Relaxed structures from a DFT study of these cases:
- an In vacancy with added 2 H near the interface of amorphous HfO2 on amorphous In3GaZn2O8
- an In vacancy near the interface of amorphous HfO2 on amorphous In3GaZn2O8

They can include metastable forms and reference structures, such as a clean host or a free molecule. Learned potentials proposed many of the starting structures, and made any amorphous part.

A periodic cell (Ga10H2Hf40In29O160Zn20, charge -1), relaxed in HSE06:
261
Lattice="11 0 0 0 11 0 0 0 26.6804" pbc="T T T"
In 1.7 9.226 0.244
O 4.33 5.772 0.317
O 5.022 0.026 0.519
Ga 0.813 4.064 0.742
O 3.458 8.278 0.71
O 10.489 5.384 0.923
In 9.626 1.812 0.956
Zn 5.048 1.882 1.087
O 0.388 7.778 1.112
O 7.014 5.301 1.419
Zn 6.883 7.383 1.399
O 7.405 9.658 1.453
O 8.835 7.345 1.56
In 9.571 9.394 1.786
In 1.886 0.934 1.881
O 0.575 2.575 1.906
In 4.835 9.51 1.936
O 0.659 10.216 1.866
O 1.919 5.057 1.95
In 3.637 6.521 2.09
Zn 7.185 0.419 2.247
O 3.534 2.145 2.397
Zn 5.912 4.123 2.418
In 8.872 5.263 2.351
Ga 0.704 6.444 2.388
O 9.194 0.409 2.497
O 6.412 2.279 2.526
O 5.363 7.619 2.742
O 9.131 3.198 2.785
O 3.081 10.405 2.887
Zn 2.994 3.804 3.238
O 2.087 7.355 3.244
O 4.576 5.024 3.418
O 5.747 10.702 3.522
In 1.476 9.251 3.636
O 10.468 5.968 3.655
Zn 4.184 0.837 3.811
O 10.203 9.093 3.871
Zn 7.717 2.406 4.006
In 10.951 3.345 4.002
O 7.865 5.623 4.234
O 0.582 1.284 4.319
In 9.883 0.1 4.545
In 5.74 6.569 4.638
O 1.814 3.959 4.721
In 9.207 7.378 4.685
O 7.248 8.092 4.881
O 7.957 0.655 5.006
In 6.582 9.931 5.31
O 3.423 1.349 5.454
O 9.738 3.671 5.639
O 3.788 6.89 5.594
O 7.013 3.066 5.727
O 1.772 9.305 5.67
Ga 8.036 4.638 5.846
In 1.476 1.134 6.23
In 2.573 5.235 6.164
O 4.661 9.715 6.236
O 6.273 5.489 6.324
Ga 3.283 8.463 6.397
O 10.602 0.012 6.55
O 9.886 7.926 6.557
Ga 4.186 0.408 6.849
Zn 5.446 3.588 6.929
In 7.527 1.399 7.034
Zn 0.314 9.168 6.987
O 0.905 5.498 7.318
O 7.26 10.34 7.253
O 5.465 1.553 7.447
O 8.756 5.341 7.445
O 3.768 4.274 7.496
In 10.5 3.954 7.661
O 2.656 0.239 7.822
O 0.801 2.251 7.907
Ga 9.169 7.054 7.964
O 9.009 2.31 8.09
Zn 6.478 6.018 8.135
O 2.735 8.093 8.105
In 10.288 0.605 8.568
Zn 1.465 6.634 8.79
O 7.555 7.558 8.754
O 6.266 4.135 8.851
O 0.408 9.723 8.9
In 6.901 9.615 9.132
O 10.464 7.082 9.329
Zn 2.064 1.988 9.382
Zn 5.293 1.204 9.474
H 4.523 7.14 9.519
In 2.595 9.772 9.456
In 4.204 4.506 9.584
O 7.174 1.287 9.722
O 5.224 6.494 9.662
O 8.916 10.103 9.687
O 4.774 10.268 9.697
In 7.958 3.396 9.781
O 9.973 4.272 9.767
O 3.942 2.458 9.867
O 2.542 5.655 10.105
Ga 10.273 8.87 10.204
O 10.366 1.218 10.513
H 2.433 7.271 10.613
O 2.261 0.451 10.656
O 1.846 8.057 10.68
Ga 9.746 5.93 10.788
O 7.945 5.307 11.144
In 6.88 7.084 11.111
In 8.436 0.641 11.229
O 1.637 3.01 11.16
O 6.52 9.104 11.159
O 9.07 7.699 11.297
In 10.621 3.057 11.613
Ga 4.996 10.044 11.737
Zn 0.727 0.347 11.781
O 8.512 2.751 11.771
In 3.552 1.938 11.911
O 10.925 9.55 11.892
O 4.06 4.124 12.008
In 2.065 4.899 12.002
O 10.87 5.277 12.122
O 5.409 0.852 12.231
O 3.34 9.525 12.385
O 5.492 6.753 12.633
In 1.592 8.378 12.792
Zn 8.086 4.285 12.93
O 8.197 10.718 13.009
O 10.877 1.484 13.124
In 9.242 8.809 13.093
Ga 5.001 5.113 13.213
O 2.261 6.457 13.464
O 2.688 1.141 13.597
O 6.4 4.048 13.742
O 10.809 7.597 13.828
O 5.453 9.841 13.797
O 1.231 3.938 13.88
O 7.837 7.776 14.108
Zn 5.947 7.982 14.062
Hf 6.449 0.445 14.219
Zn 3.41 10.349 14.22
O 9.29 4.704 14.379
Hf 0.147 5.687 14.353
Zn 9.838 0.754 14.677
Hf 1.238 2.091 14.653
O 2.216 8.703 14.871
O 4.367 5.279 14.974
O 5.25 1.933 15.096
O 8.146 0.433 15.388
Hf 3.151 6.94 15.423
O 0.532 10.973 15.375
O 10.452 2.47 15.631
Zn 8.388 6.731 15.552
Hf 5.866 3.9 15.726
O 4.919 7.951 15.722
O 1.568 5.807 15.973
O 2.477 2.412 16.234
O 10.103 6 16.244
O 3.187 10.743 16.226
O 7.551 2.814 16.343
O 7.022 5.451 16.34
O 5.955 10.829 16.251
Hf 9.304 3.923 16.376
Hf 1.432 9.757 16.607
Hf 4.38 1.238 16.829
O 7.665 7.945 17.059
Hf 5.837 8.959 17.203
Hf 7.805 0.924 17.303
O 4.739 3.399 17.322
O 2.566 7.775 17.394
O 10.85 8.313 17.389
O 0.126 4.101 17.621
Hf 0.673 6.442 17.7
O 9.494 10.686 17.656
Hf 2.001 3.324 17.913
O 8.654 4.658 18.193
O 5.973 1.292 18.346
O 9.253 2.057 18.281
Hf 7.107 6.032 18.314
Hf 9.07 8.817 18.323
O 5.352 7.412 18.451
O 4.507 9.902 18.539
O 7.253 10.025 18.547
O 1.336 10.689 18.465
O 3.384 1.924 18.675
O 2.193 5.154 18.774
O 0.91 2.133 19.139
Hf 10.509 0.557 19.218
O 6.003 4.829 19.313
Hf 3.61 8.133 19.338
Hf 5.257 3.017 19.424
Hf 10.037 3.663 19.425
O 10.689 5.868 19.526
O 8.373 7.188 19.483
O 1.477 7.703 19.771
O 10.031 9.493 19.996
Hf 5.925 10.713 20.034
Hf 2.521 0.666 20.053
O 6.821 2.46 20.531
O 4.525 1.038 20.725
O 9.846 1.923 20.715
O 8.712 4.499 20.731
Hf 1.525 5.769 20.655
O 3.624 6.591 20.672
O 2.737 9.691 20.727
O 5.123 9.065 20.942
O 0.67 0.178 20.996
O 0.476 3.988 21.049
O 4.306 3.701 21.144
Hf 9.301 6.34 21.125
Hf 0.719 9.075 21.185
O 7.355 10.683 21.395
O 2.317 1.924 21.698
O 0.095 6.972 21.91
Hf 7.482 3.501 22.006
Hf 0.34 2.14 22.054
O 8.045 7.61 22.094
Hf 4.389 5.493 22.214
O 6.404 5.222 22.385
O 2.26 5.63 22.549
Hf 4.153 2.149 22.631
Hf 3.914 9.139 22.566
Hf 8.211 9.526 22.651
O 1.964 8.557 22.819
O 10.222 9.409 22.796
O 4.199 0.035 23.116
O 8.84 5.353 23.082
O 6.187 2.367 23.273
O 8.877 2.614 23.291
O 4.797 7.372 23.282
O 4.034 4.049 23.63
O 0.602 0.669 23.717
O 0.414 3.239 23.811
Hf 7.254 6.591 23.788
Hf 1.336 6.87 23.812
O 7.276 8.649 24.256
O 8.607 10.908 24.257
Hf 9.711 4.204 24.541
O 3.201 1.828 24.553
Hf 7.527 1.705 24.673
Hf 10.507 10.252 24.679
O 3.737 9.203 24.845
O 6.129 0.193 24.939
O 10.924 5.907 24.91
O 5.752 5.801 24.996
O 2.796 6.306 25.047
Hf 4.118 0.117 25.244
Hf 1.16 1.904 25.244
O 0.575 8.505 25.233
O 8.037 3.503 25.497
O 8.399 6.26 25.481
Hf 3.838 4.338 25.591
Hf 4.479 7.391 25.568
Hf 7.29 9.886 26.054
O 10.832 0.583 26.184
O 10.585 3.124 26.205
O 9.293 9.149 26.215
O 2.155 3.506 26.277
Zn 6.753 4.691 26.291
O 5.26 3.195 26.4
Hf 10.012 7.107 26.356
O 2.36 0.281 26.484
O 6.028 8.305 26.542
O 7.934 0.961 26.642

A periodic cell (Ga10H2Hf40In29O160Zn20, charge +4, net moment 1 μB), relaxed in HSE06:
261
Lattice="11 0 0 0 11 0 0 0 26.6804" pbc="T T T"
O 4.33 5.759 0.333
In 1.707 9.222 0.25
O 5.04 0.014 0.521
Ga 0.817 4.063 0.748
O 3.463 8.269 0.732
In 9.63 1.806 0.947
O 10.505 5.387 0.931
Zn 5.038 1.883 1.062
O 0.397 7.778 1.13
O 7 5.294 1.43
Zn 6.887 7.379 1.411
O 7.412 9.636 1.46
O 8.843 7.336 1.572
In 9.578 9.395 1.782
In 1.896 0.936 1.871
O 0.576 2.577 1.915
In 4.84 9.503 1.948
O 0.664 10.222 1.877
O 1.927 5.048 1.978
In 3.647 6.516 2.112
Zn 7.17 0.416 2.173
In 8.872 5.259 2.328
O 3.538 2.151 2.387
Zn 5.899 4.117 2.432
Ga 0.712 6.439 2.4
O 9.187 0.414 2.498
O 6.386 2.262 2.513
O 9.131 3.202 2.788
O 5.376 7.616 2.786
O 3.097 10.416 2.898
Zn 2.99 3.797 3.229
O 2.095 7.333 3.299
O 4.582 5.018 3.481
O 5.767 10.691 3.542
In 1.497 9.248 3.614
O 10.482 5.926 3.67
Zn 4.218 0.86 3.777
Zn 7.73 2.336 3.928
O 10.219 9.089 3.884
In 10.957 3.366 3.966
O 7.882 5.643 4.232
O 0.59 1.301 4.324
In 9.914 0.1 4.517
In 5.774 6.555 4.651
In 9.241 7.377 4.676
O 1.832 3.9 4.763
O 7.991 0.624 5.014
O 7.277 8.05 5.039
In 6.605 9.917 5.304
O 3.486 1.422 5.447
O 7.028 3.041 5.646
O 9.768 3.644 5.655
O 3.81 6.895 5.693
O 1.82 9.394 5.666
Ga 8.091 4.588 5.761
In 2.583 5.23 6.122
In 1.512 1.201 6.185
O 6.282 5.387 6.328
O 4.682 9.743 6.316
Ga 3.287 8.507 6.371
O 10.631 0.036 6.574
O 10.039 7.88 6.554
Zn 5.369 3.585 6.671
Ga 4.254 0.479 6.813
In 7.581 1.423 6.96
Zn 0.362 9.224 6.971
O 7.258 10.382 7.283
O 5.52 1.651 7.447
O 8.777 5.335 7.429
O 0.959 5.411 7.375
O 3.791 4.276 7.52
In 10.495 3.91 7.661
O 2.733 0.374 7.843
O 0.804 2.235 7.931
Ga 9.31 7.036 7.947
O 8.981 2.341 8.135
Zn 6.843 5.881 8.069
O 2.619 8.177 8.121
O 5.008 7.423 8.486
In 10.299 0.636 8.554
Zn 1.449 6.698 8.656
O 7.696 7.498 8.754
O 0.501 9.726 8.961
In 7.022 9.499 9.089
O 6.26 4.443 9.219
Zn 2.105 1.912 9.348
In 2.704 9.889 9.344
Zn 5.388 1.186 9.411
O 10.584 7.088 9.385
In 4.222 4.342 9.56
O 4.926 7.218 9.661
O 8.964 10.115 9.715
O 4.858 10.287 9.692
O 7.205 1.38 9.846
O 9.964 4.282 9.807
O 3.969 2.359 9.883
In 7.955 3.402 9.869
O 2.648 5.835 10.156
Ga 10.306 8.896 10.192
H 3.143 6.61 10.447
O 10.419 1.184 10.525
O 2.371 0.374 10.75
Ga 9.81 5.921 10.82
O 1.677 3.026 11.11
O 6.6 9.06 11.127
In 8.479 0.631 11.273
O 8.049 5.358 11.328
O 9.229 7.745 11.368
In 10.649 3.029 11.614
Ga 5.091 10.048 11.617
In 7.162 7.162 11.67
O 3.373 8.79 11.666
Zn 0.768 0.328 11.786
O 8.562 2.725 11.835
In 3.576 1.897 11.921
H 3.902 7.999 11.91
O 0.152 9.44 11.855
O 4.069 4.138 11.964
In 2.067 4.804 12.134
O 10.956 5.308 12.148
O 5.431 0.845 12.231
O 5.277 6.836 12.558
In 1.517 8.337 12.936
Zn 8.092 4.199 13.003
O 10.877 1.439 13.106
O 8.281 10.646 13.066
Ga 4.967 5.15 13.215
In 9.314 8.83 13.19
O 2.236 6.457 13.443
O 2.682 0.986 13.562
O 5.184 9.808 13.591
O 6.389 4.181 13.795
O 1.213 3.859 13.916
O 7.722 7.615 13.863
O 10.76 7.603 13.975
Zn 5.828 8.022 14.105
Hf 6.315 0.462 14.239
O 9.357 4.57 14.395
Hf 0.117 5.636 14.394
Zn 3.435 10.382 14.437
Zn 9.753 0.676 14.662
Hf 1.208 1.963 14.671
O 2.343 8.759 14.768
O 4.292 5.305 14.954
O 5.256 1.986 15.087
O 0.451 10.844 15.295
O 7.995 0.597 15.384
Hf 3.127 6.953 15.47
O 10.457 2.334 15.647
Zn 8.272 6.75 15.562
O 4.885 7.961 15.746
Hf 5.821 3.981 15.789
O 1.501 5.833 15.954
O 5.714 10.734 16.053
O 2.452 2.41 16.203
O 9.995 5.968 16.262
O 3.049 10.796 16.317
O 7.532 2.962 16.421
Hf 9.387 3.833 16.362
O 6.861 5.593 16.388
Hf 1.338 9.741 16.698
Hf 4.295 1.288 16.831
O 7.621 8.065 16.966
Hf 5.77 9.049 17.225
Hf 7.801 1.042 17.349
O 4.606 3.463 17.31
O 2.468 7.843 17.318
O 10.776 8.328 17.379
O 0.123 4.113 17.594
Hf 0.636 6.463 17.727
O 9.449 10.769 17.655
Hf 2.029 3.359 17.9
O 5.927 1.328 18.233
O 8.662 4.758 18.165
O 9.231 2.181 18.256
Hf 6.923 6.209 18.334
Hf 9.018 8.877 18.318
O 5.294 7.455 18.451
O 4.462 9.947 18.538
O 7.188 10.101 18.496
O 1.263 10.708 18.461
O 3.356 1.92 18.661
O 2.157 5.201 18.742
O 0.899 2.172 19.117
Hf 10.486 0.588 19.246
O 6.081 4.776 19.239
Hf 5.231 3.005 19.447
O 8.334 7.22 19.428
Hf 3.562 8.196 19.436
Hf 10.14 3.679 19.494
O 10.645 5.857 19.494
O 1.455 7.723 19.735
O 9.998 9.536 19.968
Hf 2.493 0.698 20.086
Hf 5.886 10.724 20.069
O 6.81 2.41 20.485
O 4.5 1.062 20.706
O 9.847 1.957 20.711
O 8.694 4.483 20.67
Hf 1.521 5.801 20.678
O 3.609 6.597 20.664
O 2.685 9.719 20.729
O 5.05 9.065 20.91
O 0.635 0.196 20.997
O 4.31 3.72 21.127
O 0.497 4.004 21.056
Hf 9.259 6.335 21.136
Hf 0.67 9.089 21.208
O 7.323 10.645 21.388
O 2.296 1.938 21.709
O 0.072 6.975 21.859
Hf 7.485 3.474 21.983
Hf 0.321 2.128 22.118
O 8.016 7.608 22.073
Hf 4.388 5.508 22.251
O 6.406 5.202 22.365
O 2.252 5.649 22.548
Hf 3.882 9.14 22.618
Hf 4.145 2.163 22.66
Hf 8.195 9.517 22.672
O 1.941 8.558 22.808
O 10.21 9.403 22.788
O 8.848 5.343 23.038
O 4.187 0.043 23.109
O 6.188 2.356 23.238
O 8.881 2.612 23.271
O 4.79 7.376 23.268
O 4.027 4.053 23.628
O 0.591 0.673 23.717
O 0.42 3.249 23.825
Hf 7.257 6.57 23.795
Hf 1.338 6.87 23.848
O 7.283 8.622 24.265
O 8.605 10.902 24.257
O 3.205 1.834 24.559
Hf 9.698 4.214 24.553
Hf 7.519 1.697 24.671
Hf 10.501 10.247 24.696
O 3.737 9.198 24.843
O 6.128 0.182 24.928
O 10.926 5.904 24.913
O 5.747 5.801 24.991
O 2.798 6.306 25.054
O 0.579 8.499 25.238
Hf 4.122 0.118 25.254
Hf 1.161 1.906 25.26
O 8.027 3.493 25.483
O 8.422 6.212 25.464
Hf 3.836 4.329 25.604
Hf 4.483 7.384 25.594
Hf 7.285 9.875 26.06
O 10.836 0.573 26.189
O 10.581 3.123 26.208
O 9.292 9.139 26.216
O 2.158 3.495 26.294
Zn 6.749 4.679 26.298
O 5.268 3.18 26.371
Hf 10.018 7.103 26.366
O 2.365 0.277 26.486
O 7.927 0.949 26.647
O 6.03 8.294 26.556

A periodic cell (Ga10H2Hf40In29O160Zn20, charge -1), relaxed in r2SCAN:
261
Lattice="11 0 0 0 11 0 0 0 26.6804" pbc="T T T"
O 4.34 5.738 0.319
In 1.712 9.248 0.263
O 5.058 0.001 0.508
Ga 0.825 4.074 0.743
O 3.463 8.258 0.715
O 10.492 5.384 0.906
In 9.614 1.825 0.955
Zn 5.054 1.864 1.091
O 0.389 7.778 1.12
O 6.999 5.287 1.418
Zn 6.889 7.374 1.415
O 7.403 9.653 1.474
O 8.836 7.331 1.572
In 9.597 9.379 1.79
O 0.572 2.603 1.913
O 0.684 10.207 1.898
In 1.866 0.947 2.001
O 1.93 5.05 1.967
In 4.849 9.501 1.955
In 3.644 6.499 2.099
Zn 7.206 0.403 2.297
In 8.874 5.249 2.34
O 3.563 2.143 2.431
Ga 0.717 6.447 2.402
O 9.22 0.397 2.48
O 6.43 2.265 2.498
Zn 5.923 4.106 2.452
O 5.372 7.6 2.746
O 9.134 3.183 2.77
O 3.111 10.396 2.933
Zn 3.018 3.792 3.293
O 2.1 7.338 3.277
O 4.589 5.01 3.443
O 5.764 10.699 3.54
O 10.488 5.919 3.66
In 1.511 9.24 3.704
Zn 4.214 0.831 3.862
O 10.239 9.071 3.877
Zn 7.737 2.416 3.977
In 10.98 3.361 4.004
O 7.869 5.601 4.227
O 0.684 1.253 4.266
In 9.929 0.108 4.521
In 5.737 6.566 4.658
In 9.213 7.359 4.672
O 1.836 3.959 4.765
O 7.984 0.665 4.944
O 7.254 8.081 4.862
In 6.614 9.928 5.331
O 3.478 1.328 5.513
O 9.762 3.637 5.649
O 3.806 6.909 5.637
O 7.022 3.062 5.685
Ga 8.057 4.625 5.846
O 1.817 9.296 5.754
In 2.568 5.269 6.225
In 1.52 1.108 6.259
O 6.281 5.469 6.335
O 4.718 9.71 6.309
O 10.621 0.029 6.517
O 9.856 7.946 6.544
Ga 3.335 8.465 6.51
Ga 4.225 0.394 6.945
Zn 5.46 3.548 6.878
In 7.607 1.404 6.974
Zn 0.297 9.157 6.993
O 7.431 10.333 7.218
O 8.757 5.312 7.443
O 0.933 5.558 7.412
O 5.548 1.543 7.452
O 3.79 4.203 7.461
In 10.552 3.972 7.693
O 2.697 0.245 7.924
O 0.827 2.234 7.936
Ga 9.12 7.053 7.934
O 9.042 2.312 8.102
Zn 6.438 5.99 8.145
O 2.885 8.035 8.233
In 10.306 0.57 8.582
O 6.28 4.084 8.843
O 7.505 7.555 8.754
O 0.476 9.759 8.841
Zn 1.485 6.69 8.999
In 7.003 9.697 9.128
O 10.366 6.991 9.268
Zn 2.128 1.821 9.36
Zn 5.377 1.246 9.482
In 4.208 4.444 9.545
H 4.509 7.083 9.571
In 2.637 9.6 9.647
O 4.916 10.308 9.623
O 7.254 1.171 9.741
O 5.231 6.447 9.722
O 9.036 10.029 9.746
In 7.97 3.335 9.782
O 9.983 4.226 9.806
O 3.962 2.402 9.886
O 2.545 5.512 10.081
Ga 10.502 8.788 10.256
O 10.417 1.21 10.536
O 1.254 8.015 10.617
O 2.329 0.358 10.764
Ga 9.771 5.913 10.769
In 6.991 7.123 10.992
O 1.653 2.912 11.226
O 7.933 5.3 11.155
O 6.623 9.113 11.198
In 8.533 0.556 11.28
O 9.152 7.669 11.333
In 10.611 3.044 11.62
Ga 5.037 10.029 11.607
O 3.541 8.938 11.731
O 8.477 2.71 11.798
Zn 0.76 0.373 11.855
In 3.532 1.91 11.936
O 4.053 4.084 12.047
In 2.043 4.874 11.962
O 10.86 5.241 12.148
O 10.867 9.67 12.077
O 5.386 0.826 12.231
H 4.517 7.403 12.192
O 5.275 6.879 12.587
In 1.572 8.31 12.664
Zn 8.087 4.277 12.913
In 9.238 8.781 13.122
O 8.092 10.671 13.065
O 10.811 1.496 13.168
Ga 4.889 5.128 13.243
O 2.309 6.439 13.44
O 2.628 0.988 13.601
O 5.232 9.835 13.736
O 6.399 4.253 13.758
O 1.247 3.907 13.908
O 10.806 7.547 13.867
O 7.771 7.653 14.02
Zn 5.959 8.083 14.116
Hf 6.375 0.415 14.193
Zn 3.389 10.351 14.344
O 9.277 4.654 14.393
Hf 0.125 5.649 14.354
Zn 9.795 0.718 14.696
Hf 1.2 2.064 14.662
O 2.272 8.762 14.723
O 4.325 5.311 15.004
O 5.248 1.966 15.057
O 8.084 0.464 15.398
Hf 3.118 6.969 15.394
O 0.48 10.94 15.398
Zn 8.358 6.716 15.547
O 10.457 2.435 15.684
Hf 5.861 3.932 15.733
O 4.901 7.966 15.723
O 1.548 5.826 15.964
O 2.482 2.415 16.215
O 10.067 5.994 16.25
O 5.866 10.795 16.19
O 7.527 2.847 16.348
O 3.132 10.757 16.308
Hf 9.305 3.91 16.389
O 6.972 5.494 16.363
Hf 1.388 9.75 16.645
Hf 4.356 1.263 16.813
O 7.654 7.977 17.025
Hf 5.817 8.967 17.22
Hf 7.792 0.953 17.31
O 4.709 3.437 17.318
O 2.521 7.829 17.345
O 10.816 8.316 17.383
O 0.125 4.121 17.62
Hf 0.647 6.445 17.696
O 9.479 10.705 17.653
Hf 2.004 3.339 17.899
O 8.635 4.669 18.194
O 5.946 1.306 18.306
O 9.232 2.083 18.276
Hf 7.088 6.039 18.331
Hf 9.047 8.831 18.32
O 5.324 7.412 18.451
O 7.231 10.05 18.536
O 1.3 10.679 18.474
O 4.493 9.914 18.554
O 3.37 1.925 18.664
O 2.193 5.173 18.765
O 0.897 2.142 19.121
Hf 10.488 0.571 19.226
O 5.992 4.838 19.343
Hf 3.588 8.153 19.345
Hf 5.239 3.026 19.421
Hf 10.033 3.682 19.43
O 10.674 5.875 19.523
O 8.356 7.206 19.479
O 1.464 7.715 19.752
O 10.01 9.501 19.997
Hf 5.916 10.729 20.047
Hf 2.508 0.677 20.058
O 6.817 2.445 20.502
O 4.514 1.054 20.72
O 9.826 1.94 20.716
O 8.699 4.512 20.727
Hf 1.519 5.777 20.657
O 3.618 6.613 20.675
O 2.726 9.703 20.725
O 5.122 9.077 20.945
O 0.65 0.188 21.002
O 4.284 3.707 21.131
O 0.472 3.995 21.051
Hf 9.289 6.355 21.136
Hf 0.704 9.083 21.188
O 7.353 10.701 21.398
O 2.3 1.932 21.698
O 0.089 6.981 21.901
Hf 7.48 3.486 21.99
Hf 0.321 2.144 22.074
O 8.022 7.62 22.087
Hf 4.393 5.5 22.209
O 6.406 5.208 22.381
O 2.256 5.635 22.547
Hf 4.141 2.155 22.636
Hf 3.91 9.139 22.578
Hf 8.204 9.534 22.659
O 1.96 8.565 22.819
O 10.218 9.406 22.794
O 4.183 0.04 23.111
O 8.85 5.37 23.085
O 6.18 2.363 23.252
O 8.887 2.613 23.275
O 4.802 7.369 23.283
O 4.03 4.056 23.62
O 0.604 0.667 23.727
O 0.429 3.244 23.816
Hf 7.25 6.593 23.798
Hf 1.34 6.873 23.824
O 7.267 8.656 24.261
O 8.611 10.922 24.252
Hf 9.72 4.201 24.536
O 3.204 1.841 24.553
Hf 7.519 1.704 24.673
Hf 10.501 10.248 24.689
O 6.125 0.19 24.917
O 10.922 5.905 24.905
O 3.741 9.203 24.855
O 5.752 5.785 24.994
O 2.793 6.304 25.054
O 0.576 8.502 25.238
Hf 4.117 0.123 25.254
Hf 1.167 1.889 25.271
O 8.041 3.508 25.491
O 8.389 6.272 25.491
Hf 3.854 4.308 25.59
Hf 4.479 7.379 25.581
Hf 7.271 9.893 26.076
O 10.835 0.562 26.202
O 10.591 3.117 26.199
O 9.278 9.148 26.216
O 2.162 3.507 26.281
Zn 6.75 4.679 26.297
O 5.28 3.136 26.355
Hf 10.016 7.107 26.352
O 2.377 0.31 26.509
O 7.925 0.959 26.633
O 6.035 8.284 26.553
